Relaxed structures: P63/mmc MoS2(0001) on P63mc PbI2(0001) [4H polytype]

9 cells of MoS2(0001) on 4 of PbI2(0001), with [2-1-10] along [11-20]; the film is strained by −4.0% and −4.0% in the plane and +2.5% along its normal. The learned potential PET-MAD placed the film on the substrate, for up to three pairs of terminations. DFT then relaxed up to 6 Å on each side of the interface, with the rest of the substrate held and the rest of the film rigid, and the same atoms of each slab alone.

The strained slab of P63/mmc MoS2(0001) alone (36 Mo and 72 S atoms), relaxed in r2SCAN+rVV10:
108
Lattice="9.1394 0 0 -4.5697 7.915 0 0 0 35.84" pbc="T T F"
S 2.204 1.267 6.907
S 5.251 1.267 6.908
S 8.297 1.267 6.908
S 0.681 3.905 6.908
S 3.728 3.905 6.908
S 6.775 3.905 6.907
S -0.842 6.544 6.908
S 2.204 6.544 6.907
S 5.25 6.543 6.908
Mo 0.68 0.386 8.505
Mo 3.727 0.386 8.505
Mo 6.773 0.386 8.505
Mo -0.843 3.024 8.505
Mo 2.204 3.024 8.504
Mo 5.25 3.024 8.505
Mo -2.366 5.662 8.505
Mo 0.68 5.662 8.505
Mo 3.727 5.663 8.504
S 2.204 1.267 10.101
S 5.25 1.267 10.101
S 8.297 1.267 10.101
S 0.681 3.905 10.101
S 3.727 3.906 10.101
S 6.774 3.905 10.101
S -0.843 6.544 10.101
S 2.204 6.543 10.1
S 5.251 6.543 10.101
S 0.674 0.38 13.139
S 3.72 0.38 13.139
S 6.767 0.38 13.139
S -0.85 3.018 13.139
S 2.197 3.018 13.139
S 5.244 3.018 13.139
S -2.373 5.656 13.139
S 0.674 5.656 13.139
S 3.72 5.656 13.139
Mo 2.197 1.259 14.736
Mo 5.244 1.259 14.736
Mo 8.29 1.259 14.736
Mo 0.674 3.897 14.736
Mo 3.72 3.897 14.736
Mo 6.767 3.897 14.736
Mo -0.849 6.535 14.736
Mo 2.197 6.535 14.736
Mo 5.244 6.535 14.736
S 0.674 0.38 16.332
S 3.721 0.38 16.332
S 6.767 0.38 16.332
S -0.849 3.018 16.332
S 2.197 3.018 16.332
S 5.244 3.018 16.332
S -2.372 5.656 16.332
S 0.674 5.656 16.332
S 3.721 5.656 16.332
S 2.202 1.255 19.511
S 5.248 1.255 19.511
S 8.295 1.255 19.511
S 0.679 3.893 19.511
S 3.725 3.893 19.511
S 6.772 3.893 19.511
S -0.845 6.532 19.511
S 2.202 6.532 19.511
S 5.248 6.532 19.511
Mo 0.679 0.376 21.107
Mo 3.725 0.376 21.107
Mo 6.771 0.376 21.107
Mo -0.845 3.014 21.107
Mo 2.202 3.014 21.107
Mo 5.248 3.014 21.107
Mo -2.368 5.652 21.107
Mo 0.679 5.652 21.107
Mo 3.725 5.652 21.107
S 2.202 1.256 22.703
S 5.249 1.256 22.703
S 8.295 1.256 22.703
S 0.679 3.894 22.703
S 3.725 3.894 22.703
S 6.772 3.894 22.703
S -0.844 6.532 22.703
S 2.202 6.532 22.703
S 5.249 6.532 22.703
S 0.667 0.376 25.738
S 3.713 0.376 25.738
S 6.76 0.376 25.738
S -0.857 3.014 25.738
S 2.19 3.014 25.738
S 5.236 3.014 25.738
S -2.38 5.653 25.738
S 0.667 5.653 25.738
S 3.713 5.653 25.738
Mo 2.19 1.254 27.335
Mo 5.236 1.254 27.335
Mo 8.283 1.254 27.335
Mo 0.666 3.892 27.335
Mo 3.713 3.892 27.335
Mo 6.76 3.892 27.335
Mo -0.857 6.53 27.335
Mo 2.19 6.53 27.335
Mo 5.236 6.53 27.335
S 0.668 0.376 28.933
S 3.715 0.376 28.933
S 6.761 0.376 28.933
S -0.855 3.014 28.933
S 2.191 3.014 28.933
S 5.238 3.014 28.933
S -2.378 5.652 28.933
S 0.668 5.652 28.933
S 3.715 5.652 28.933
